Relaxed structures from a DFT study of gaseous Sn(NH2); name: amidotin

They can include metastable forms and fragments. An ion may have rearranged or come apart. Learned potentials proposed many of the starting structures.

The neutral form of Sn(NH2) (2 H, 1 N and 1 Sn atoms, doublet), relaxed in ωB97X-D3(BJ):
4
pbc="F F F"
Sn 0.585 -0.057 1.693
N -0.071 0.007 -0.205
H 0.26 -0.595 -0.944
H -0.775 0.646 -0.544

The cation of Sn(NH2) (2 H, 1 N and 1 Sn atoms, charge +1, singlet), relaxed in ωB97X-D3(BJ):
4
pbc="F F F"
Sn -0.787 1.503 0.451
N 0.089 -0.169 -0.051
H 0.597 -0.322 -0.915
H 0.101 -1.011 0.515

The anion of Sn(NH2) (2 H, 1 N and 1 Sn atoms, charge -1, triplet), relaxed in ωB97X-D3(BJ):
4
pbc="F F F"
Sn 0.635 -0.008 1.694
N -0.31 -0.209 -0.229
H 0.372 -0.465 -0.937
H -0.697 0.681 -0.528
